Relaxed surfaces of Y5NiSe4 (I4/m)

Miller indices refer to the conventional cell with roughly a = 9.1 Å, c = 5.8 Å. A slab's termination, or an adsorbate's site, needn't be the most stable one. Unless it was free, the lattice is the bulk crystal's, which may come from another functional.

A (001) slab (3 Ni, 12 Se and 15 Y atoms), relaxed in RPBE:
30
Lattice="9.1836 0 0 0 9.1836 0 0 0 21.1504" pbc="T T F"
Se 6.384 0.869 7.48
Se 0.869 2.799 7.48
Se 8.314 6.384 7.48
Se 2.799 8.314 7.48
Y 3.704 1.981 7.776
Y 7.203 3.704 7.776
Ni 4.592 4.592 7.805
Y 1.981 5.48 7.776
Y 5.48 7.203 7.776
Y 0 0 7.976
Ni 0 0 10.575
Y 6.625 0.861 10.575
Se 3.761 1.773 10.575
Y 0.861 2.559 10.575
Se 7.41 3.761 10.575
Y 4.592 4.592 10.575
Se 1.773 5.423 10.575
Y 8.323 6.625 10.575
Se 5.423 7.41 10.575
Y 2.559 8.323 10.575
Y 0 0 13.174
Ni 4.592 4.592 13.346
Y 3.704 1.981 13.374
Y 7.203 3.704 13.374
Y 1.981 5.48 13.374
Y 5.48 7.203 13.374
Se 6.384 0.869 13.67
Se 0.869 2.799 13.67
Se 8.314 6.384 13.67
Se 2.799 8.314 13.67

A (001) slab with N added as an adsorbate (1 N, 3 Ni, 12 Se and 15 Y atoms), relaxed in RPBE with the first 20 atoms held:
31
Lattice="9.1836 0 0 0 9.1836 0 0 0 21.1504" pbc="T T F"
Se 6.384 0.869 6.23
Se 0.869 2.799 6.23
Se 8.314 6.384 6.23
Se 2.799 8.314 6.23
Y 3.704 1.981 6.526
Y 7.203 3.704 6.526
Y 1.981 5.48 6.526
Y 5.48 7.203 6.526
Ni 4.592 4.592 6.555
Y 0 0 6.726
Ni 0 0 9.325
Y 6.625 0.861 9.325
Se 3.761 1.773 9.325
Y 0.861 2.559 9.325
Se 7.41 3.761 9.325
Y 4.592 4.592 9.325
Se 1.773 5.423 9.325
Y 8.323 6.625 9.325
Se 5.423 7.41 9.325
Y 2.559 8.323 9.325
Y 9.135 9.113 11.914
Y 7.164 3.759 12.09
Ni 4.766 4.711 12.118
Y 5.516 7.271 12.078
Y 3.547 1.954 12.231
Y 1.896 5.311 12.24
Se 0.662 2.675 12.314
Se 6.342 0.945 12.408
Se 8.289 6.394 12.524
Se 2.761 8.188 12.461
N 3.44 3.963 12.992

A (001) slab with C added as an adsorbate (1 C, 3 Ni, 12 Se and 15 Y atoms), relaxed in RPBE with the first 20 atoms held:
31
Lattice="9.1836 0 0 0 9.1836 0 0 0 21.1504" pbc="T T F"
Se 6.384 0.869 6.23
Se 0.869 2.799 6.23
Se 8.314 6.384 6.23
Se 2.799 8.314 6.23
Y 3.704 1.981 6.526
Y 7.203 3.704 6.526
Y 1.981 5.48 6.526
Y 5.48 7.203 6.526
Ni 4.592 4.592 6.555
Y 0 0 6.726
Ni 0 0 9.325
Y 6.625 0.861 9.325
Se 3.761 1.773 9.325
Y 0.861 2.559 9.325
Se 7.41 3.761 9.325
Y 4.592 4.592 9.325
Se 1.773 5.423 9.325
Y 8.323 6.625 9.325
Se 5.423 7.41 9.325
Y 2.559 8.323 9.325
Y 9.137 0.032 11.916
Ni 4.755 4.34 12.03
Y 3.751 1.959 12.121
Y 7.282 3.675 12.116
Y 1.971 5.582 12.224
Y 5.356 7.261 12.239
Se 2.699 8.435 12.329
Se 0.937 2.804 12.399
Se 8.236 6.413 12.438
Se 6.414 0.878 12.502
C 4.09 5.524 13.08

A (001) slab with O added as an adsorbate (3 Ni, 1 O, 12 Se and 15 Y atoms), relaxed in RPBE with the first 20 atoms held:
31
Lattice="9.1836 0 0 0 9.1836 0 0 0 21.1504" pbc="T T F"
Se 6.384 0.869 6.23
Se 0.869 2.799 6.23
Se 8.314 6.384 6.23
Se 2.799 8.314 6.23
Y 3.704 1.981 6.526
Y 7.203 3.704 6.526
Y 1.981 5.48 6.526
Y 5.48 7.203 6.526
Ni 4.592 4.592 6.555
Y 0 0 6.726
Ni 0 0 9.325
Y 6.625 0.861 9.325
Se 3.761 1.773 9.325
Y 0.861 2.559 9.325
Se 7.41 3.761 9.325
Y 4.592 4.592 9.325
Se 1.773 5.423 9.325
Y 8.323 6.625 9.325
Se 5.423 7.41 9.325
Y 2.559 8.323 9.325
Y 9.146 9.13 11.913
Y 7.154 3.745 12.072
Y 5.519 7.253 12.063
Y 3.599 2.026 12.241
Ni 4.703 4.672 12.168
Se 0.663 2.706 12.281
Y 1.981 5.343 12.259
Se 6.345 0.935 12.421
Se 2.783 8.252 12.447
Se 8.325 6.376 12.487
O 3.3 3.915 13.216

A (001) slab with H added as an adsorbate (1 H, 3 Ni, 12 Se and 15 Y atoms), relaxed in RPBE with the first 20 atoms held:
31
Lattice="9.1836 0 0 0 9.1836 0 0 0 21.1504" pbc="T T F"
Se 6.384 0.869 6.23
Se 0.869 2.799 6.23
Se 8.314 6.384 6.23
Se 2.799 8.314 6.23
Y 3.704 1.981 6.526
Y 7.203 3.704 6.526
Y 1.981 5.48 6.526
Y 5.48 7.203 6.526
Ni 4.592 4.592 6.555
Y 0 0 6.726
Ni 0 0 9.325
Y 6.625 0.861 9.325
Se 3.761 1.773 9.325
Y 0.861 2.559 9.325
Se 7.41 3.761 9.325
Y 4.592 4.592 9.325
Se 1.773 5.423 9.325
Y 8.323 6.625 9.325
Se 5.423 7.41 9.325
Y 2.559 8.323 9.325
Y 9.174 0.012 11.914
Y 3.735 2.024 12.104
Y 7.197 3.695 12.104
Y 2.004 5.514 12.145
Ni 4.584 4.613 12.163
Y 5.422 7.172 12.154
Se 6.388 0.851 12.422
Se 0.895 2.816 12.416
Se 8.292 6.387 12.417
Se 2.774 8.382 12.378
H 4.034 5.662 13.284

A (001) slab with H added as an adsorbate (1 H, 3 Ni, 12 Se and 15 Y atoms), relaxed in RPBE with the first 20 atoms held:
31
Lattice="9.1836 0 0 0 9.1836 0 0 0 21.1504" pbc="T T F"
Se 6.384 0.869 6.23
Se 0.869 2.799 6.23
Se 8.314 6.384 6.23
Se 2.799 8.314 6.23
Y 3.704 1.981 6.526
Y 7.203 3.704 6.526
Y 1.981 5.48 6.526
Y 5.48 7.203 6.526
Ni 4.592 4.592 6.555
Y 0 0 6.726
Ni 0 0 9.325
Y 6.625 0.861 9.325
Se 3.761 1.773 9.325
Y 0.861 2.559 9.325
Se 7.41 3.761 9.325
Y 4.592 4.592 9.325
Se 1.773 5.423 9.325
Y 8.323 6.625 9.325
Se 5.423 7.41 9.325
Y 2.559 8.323 9.325
Y 0 0 11.916
Y 3.718 2.021 12.126
Y 7.162 3.718 12.126
Y 2.021 5.466 12.126
Y 5.466 7.162 12.126
Ni 4.592 4.592 12.179
Se 6.38 0.861 12.416
Se 0.861 2.804 12.416
Se 8.322 6.38 12.416
Se 2.804 8.322 12.416
H 4.592 4.592 13.724

A (001) slab with OH added as an adsorbate (1 H, 3 Ni, 1 O, 12 Se and 15 Y atoms), relaxed in RPBE with the first 20 atoms held:
32
Lattice="9.1836 0 0 0 9.1836 0 0 0 21.1504" pbc="T T F"
Se 6.384 0.869 6.23
Se 0.869 2.799 6.23
Se 8.314 6.384 6.23
Se 2.799 8.314 6.23
Y 3.704 1.981 6.526
Y 7.203 3.704 6.526
Y 1.981 5.48 6.526
Y 5.48 7.203 6.526
Ni 4.592 4.592 6.555
Y 0 0 6.726
Ni 0 0 9.325
Y 6.625 0.861 9.325
Se 3.761 1.773 9.325
Y 0.861 2.559 9.325
Se 7.41 3.761 9.325
Y 4.592 4.592 9.325
Se 1.773 5.423 9.325
Y 8.323 6.625 9.325
Se 5.423 7.41 9.325
Y 2.559 8.323 9.325
Y 9.176 9.164 11.911
Y 7.193 3.765 12.094
Ni 4.685 4.663 12.093
Y 5.534 7.265 12.098
Y 3.671 2.072 12.235
Y 2.076 5.388 12.244
Se 0.753 2.757 12.278
Se 6.379 0.945 12.435
Se 8.372 6.396 12.433
Se 2.815 8.306 12.427
O 3.244 3.873 13.677
H 3.941 4.197 14.277

A (001) slab with OH added as an adsorbate (1 H, 3 Ni, 1 O, 12 Se and 15 Y atoms), relaxed in RPBE with the first 20 atoms held:
32
Lattice="9.1836 0 0 0 9.1836 0 0 0 21.1504" pbc="T T F"
Se 6.384 0.869 6.23
Se 0.869 2.799 6.23
Se 8.314 6.384 6.23
Se 2.799 8.314 6.23
Y 3.704 1.981 6.526
Y 7.203 3.704 6.526
Y 1.981 5.48 6.526
Y 5.48 7.203 6.526
Ni 4.592 4.592 6.555
Y 0 0 6.726
Ni 0 0 9.325
Y 6.625 0.861 9.325
Se 3.761 1.773 9.325
Y 0.861 2.559 9.325
Se 7.41 3.761 9.325
Y 4.592 4.592 9.325
Se 1.773 5.423 9.325
Y 8.323 6.625 9.325
Se 5.423 7.41 9.325
Y 2.559 8.323 9.325
Y 9.181 0.007 11.919
Ni 4.666 4.588 12.036
Y 3.714 1.957 12.101
Y 7.261 3.693 12.093
Y 5.514 7.281 12.1
Se 2.824 8.366 12.347
Se 6.399 0.895 12.442
Se 0.891 2.762 12.363
Se 8.282 6.398 12.411
Y 1.97 5.501 12.572
O 2.18 5.477 14.578
H 2.321 5.448 15.529
